Relaxed surfaces of LaErSc2O6 (Pmc21)

Miller indices refer to the conventional cell with roughly a = 8.0 Å, b = 5.5 Å, c = 5.7 Å. A slab's termination, or an adsorbate's site, needn't be the most stable one. Unless it was free, the lattice is the bulk crystal's, which may come from another functional.

A (001) slab (4 Er, 4 La, 24 O and 8 Sc atoms), relaxed in r2SCAN with the first 16 atoms held:
40
Lattice="5.5101 0 0 0 8.0012 0 0 0 26.4902" pbc="T T F"
Er 1.282 4.001 11.44
O 4.641 0 11.627
Sc 4.109 2.084 11.792
Sc 4.109 5.917 11.792
La 1.449 0 12.085
O 3.381 4.001 12.151
O 0.297 2.586 12.926
O 0.297 5.416 12.926
O 3.089 1.627 13.564
O 3.089 6.374 13.564
Er 4.228 4.001 14.312
O 0.869 0 14.499
Sc 1.401 2.084 14.664
Sc 1.401 5.917 14.664
La 4.061 0 14.957
O 2.129 4.001 15.023
O 3.302 1.994 8.043
O 3.302 6.007 8.043
O 0.899 0 8.713
Er 3.96 4.001 8.807
Sc 1.504 1.966 8.973
Sc 1.504 6.035 8.973
La 4.108 0 9.089
O 1.881 4.001 9.223
O 5.246 2.556 10.05
O 5.246 5.445 10.05
O 2.415 1.653 10.687
O 2.415 6.348 10.687
O 5.166 2.546 15.687
O 5.166 5.456 15.687
O 2.508 1.561 16.396
O 2.508 6.44 16.396
Er 1.442 4.001 17.281
O 4.559 0 17.478
Sc 4.291 2.169 17.456
Sc 4.291 5.832 17.456
La 1.354 0 17.829
O 3.487 4.001 17.873
O 0.564 2.279 18.314
O 0.564 5.723 18.314

A (010) slab (4 Er, 4 La, 24 O and 8 Sc atoms), relaxed in r2SCAN:
40
Lattice="5.7445 0 0 0 8.0012 0 0 0 26.067" pbc="T T F"
O 3.727 2.271 8.07
O 3.727 5.73 8.07
La 2.964 0 8.523
O 5.384 0 8.636
O 0.518 4.001 8.736
Sc 5.539 2.063 8.936
Er 2.684 4.001 8.861
Sc 5.539 5.938 8.936
O 1.703 1.543 9.916
O 1.703 6.458 9.916
O 4.781 1.94 10.761
O 4.781 6.062 10.761
O 3.1 4.001 10.97
La 0.271 0 11.478
Sc 2.828 2.025 11.597
Sc 2.828 5.976 11.597
Er 5.247 4.001 11.94
O 2.744 0 12.177
O 1.134 2.602 12.738
O 1.134 5.399 12.738
O 4.006 2.602 13.329
O 4.006 5.399 13.329
O 5.616 0 13.89
Er 2.375 4.001 14.127
Sc 5.7 2.025 14.47
Sc 5.7 5.976 14.47
La 3.143 0 14.589
O 0.228 4.001 15.097
O 1.908 1.94 15.306
O 1.908 6.062 15.306
O 4.575 1.543 16.151
O 4.575 6.458 16.151
Sc 2.667 2.063 17.131
Sc 2.667 5.938 17.131
Er 5.556 4.001 17.206
O 3.39 4.001 17.331
O 2.512 0 17.431
La 0.092 0 17.544
O 0.855 2.271 17.997
O 0.855 5.73 17.997

A (211) slab (8 Er, 8 La, 48 O and 16 Sc atoms), relaxed in r2SCAN with the first 32 atoms held:
80
Lattice="7.9599 0 0 -0.3313 11.2814 0 0 0 26.5337" pbc="T T F"
O 5.123 0.666 11.158
Er 4.699 9.465 11.649
Er 0.587 9.367 11.747
Sc 3.13 0.712 11.824
Sc 7.142 0.736 11.8
O 4.982 5.825 11.944
Sc 2.996 6.495 11.918
Sc 6.944 6.471 11.942
La 5.314 3.497 11.978
O 0.978 7.137 11.984
La 1.235 3.424 12.052
O 1.168 0.714 12.471
O 3.379 2.541 12.94
O 6.454 10.244 12.872
O 7.517 4.763 13.013
O 3.76 8.049 13.073
O 6.655 2.024 13.461
O 3.372 10.933 13.539
O 2.64 5.434 13.697
O 6.699 7.285 13.843
O 0.978 9.144 13.979
Er 0.885 6.661 14.47
Er 4.733 6.564 14.568
Sc 2.996 9.214 14.62
Sc 6.944 9.19 14.644
Sc 7.142 3.692 14.738
La 1.5 0.694 14.799
O 1.168 3.022 14.765
Sc 3.13 3.668 14.762
O 5.123 4.334 14.804
La 5.381 0.62 14.872
O 4.982 9.192 15.291
O 2.979 5.513 8.102
O 6.645 7.422 8.148
O 2.545 11.258 8.248
O 6.803 1.397 8.289
O 1.006 3.217 8.443
Er 4.836 0.857 9.026
Er 1.055 0.996 8.951
Sc 7.021 3.278 9.012
Sc 2.872 3.746 9.042
La 5.005 6.247 9.149
La 1.014 6.429 9.064
Sc 6.8 9.141 9.112
O 4.931 3.393 9.243
O 0.917 8.724 9.176
Sc 2.79 9.462 9.165
O 4.867 9.926 9.25
O 7.14 5.239 10.039
O 2.662 1.908 10.177
O 3.411 7.637 10.152
O 7.603 10.844 10.241
O 2.474 4.852 10.684
O 7.402 2.492 10.791
O 6.511 8.252 10.901
O 2.564 10.118 11.025
O 2.672 7.394 15.624
O 7.211 11.001 15.736
O 3.654 1.956 15.781
O -0.01 5.236 15.817
O 2.438 10.464 16.272
O 6.805 2.526 16.414
O 7.446 8.117 16.393
O 2.858 4.537 16.704
O 5.116 6.311 16.945
Er 0.869 3.624 17.24
Er 5.152 3.848 17.269
O 5.281 0.2 17.38
Sc 7.233 6.258 17.386
Sc 3.008 6.508 17.42
Sc 7.32 0.651 17.55
O 1.271 1.492 17.546
Sc 3.413 1.137 17.592
La 5.266 9.162 17.614
La 1.185 9.1 17.747
O 1.11 6.659 18.082
O 7.052 4.473 18.239
O 3.354 8.277 18.387
O 4.088 2.613 18.542
O 7.253 10.24 18.535

A (210) slab (8 Er, 8 La, 48 O and 16 Sc atoms), relaxed in r2SCAN:
80
Lattice="5.7445 0 0 0 13.6186 0 0 0 29.6105" pbc="T T F"
O 2.868 9.982 8.084
O 1.525 6.131 8.567
O 4.26 5.882 8.66
La 2.969 7.859 8.856
Sc 2.774 4.649 9.06
O 1.207 3.257 9.329
Er 2.379 1.363 9.491
Sc 2.695 11.253 9.455
O 0.388 0.502 9.592
O 3.856 2.95 9.798
O 3.258 13.13 10.216
La 0.074 5.825 10.306
Sc 5.624 2.331 10.521
O 1.075 10.922 10.544
O 3.997 10.557 10.806
O 1.52 8.043 10.855
O 2.629 5.366 11.021
O 4.402 7.683 10.988
Er 5.386 12.643 10.954
Sc 5.635 9.289 11.075
O 1.802 1.684 11.607
O 4.68 1.078 11.999
O 5.535 3.912 12.026
Sc 2.779 7.108 12.213
La 3.121 3.567 12.299
Sc 2.876 0.108 12.378
Er 2.489 10.506 12.564
O 1.112 12.607 12.69
O 0.31 9.685 12.969
O 3.966 12.113 13.07
O 1.127 6.513 13.509
O 3.21 8.709 13.562
O 4.007 6.018 13.671
La 0.268 1.416 13.886
Sc 5.724 4.81 13.917
Sc 5.712 11.473 14.058
O 1.743 3.724 14.217
O 2.711 0.961 14.257
Er 5.332 7.999 14.268
O 4.672 3.191 14.709
O 1.8 10.912 14.902
Er 2.459 6.103 15.342
O 4.615 10.379 15.394
O 5.583 13.141 15.354
Sc 2.84 2.63 15.552
Sc 2.852 9.293 15.694
La 3.14 12.687 15.724
O 1.135 8.084 15.94
O 0.338 5.393 16.048
O 4 7.59 16.101
O 1.093 1.99 16.54
O 3.182 4.417 16.642
O 3.984 1.496 16.921
Er 5.361 3.597 17.046
Sc 0.004 0.376 17.233
La 0.249 10.536 17.312
Sc 5.651 6.995 17.398
O 2.662 10.191 17.585
O 1.808 13.024 17.611
O 4.674 12.419 18.004
Sc 2.763 4.814 18.535
O 1.529 6.419 18.622
O 5.502 8.737 18.589
Er 2.514 1.46 18.657
O 1.125 3.546 18.804
O 4.392 6.059 18.755
O 3.947 3.181 19.066
Sc 2.751 11.772 19.09
La 2.946 8.278 19.304
O 0.386 0.973 19.394
O 0.984 11.153 19.813
O 3.26 13.6 20.018
Er 5.251 12.739 20.119
Sc 5.567 2.85 20.155
O 4.079 10.846 20.281
Sc 5.646 9.454 20.551
La 0.097 6.244 20.754
O 4.397 7.972 21.044
O 1.388 8.221 20.951
O 5.74 4.121 21.527

A (100) slab (8 Er, 8 La, 48 O and 16 Sc atoms), relaxed in r2SCAN:
80
Lattice="5.7445 0 0 0 11.0203 0 0 0 31.6424" pbc="T T F"
O 3.2 7.538 7.796
O 0.328 8.992 7.796
Er 5.273 7.068 8.207
Er 2.401 9.463 8.207
O 1.25 0.234 9.281
O 4.123 5.276 9.281
O 0.979 5.852 9.34
O 3.851 10.678 9.34
Sc 2.774 6.685 9.644
Sc 5.646 9.846 9.644
Sc 2.833 1.351 9.884
Sc 5.706 4.159 9.884
O 4.64 7.976 10.084
O 1.767 8.554 10.084
O 4.442 2.57 10.304
O 1.57 2.94 10.304
O 2.677 0.826 11.848
La 0.202 1.46 11.813
La 3.074 4.05 11.813
O 5.55 4.684 11.848
O 2.651 6.389 11.791
La 0.25 7.026 11.777
La 3.122 9.504 11.777
O 5.523 10.142 11.791
O 4.556 7.955 13.401
O 1.683 8.575 13.401
O 4.571 2.437 13.451
O 1.699 3.073 13.451
Sc 2.808 1.394 13.914
Sc 5.68 4.116 13.914
Sc 2.807 6.908 13.892
Sc 5.68 9.622 13.892
O 1.074 0.289 14.402
O 3.946 5.221 14.402
O 1.084 5.8 14.425
O 3.956 10.731 14.425
Er 5.332 1.274 15.814
O 3.172 2.133 15.834
O 0.3 3.377 15.834
Er 2.459 4.236 15.814
Er 5.332 6.784 15.829
O 3.172 7.643 15.808
O 0.3 8.887 15.808
Er 2.459 9.746 15.829
O 1.084 0.289 17.217
O 3.956 5.221 17.217
O 1.074 5.799 17.24
O 3.946 10.731 17.24
Sc 2.808 6.905 17.728
Sc 5.68 9.626 17.728
Sc 2.807 1.398 17.751
Sc 5.68 4.112 17.751
O 4.556 2.445 18.241
O 1.683 3.065 18.241
O 4.571 7.947 18.191
O 1.699 8.583 18.191
O 2.677 6.336 19.794
La 0.202 6.97 19.829
La 3.074 9.56 19.829
O 5.55 10.195 19.794
O 2.651 0.878 19.852
La 0.25 1.516 19.865
La 3.122 3.994 19.865
O 5.523 4.632 19.852
O 4.442 8.08 21.339
O 1.57 8.45 21.339
O 4.64 2.466 21.559
O 1.767 3.044 21.559
Sc 2.833 6.861 21.758
Sc 5.706 9.669 21.758
Sc 2.774 1.175 21.998
Sc 5.646 4.336 21.998
O 0.979 0.342 22.303
O 3.851 5.168 22.303
O 1.25 5.744 22.361
O 4.123 10.786 22.361
Er 5.273 1.558 23.435
Er 2.401 3.953 23.435
O 3.2 2.028 23.847
O 0.328 3.482 23.847
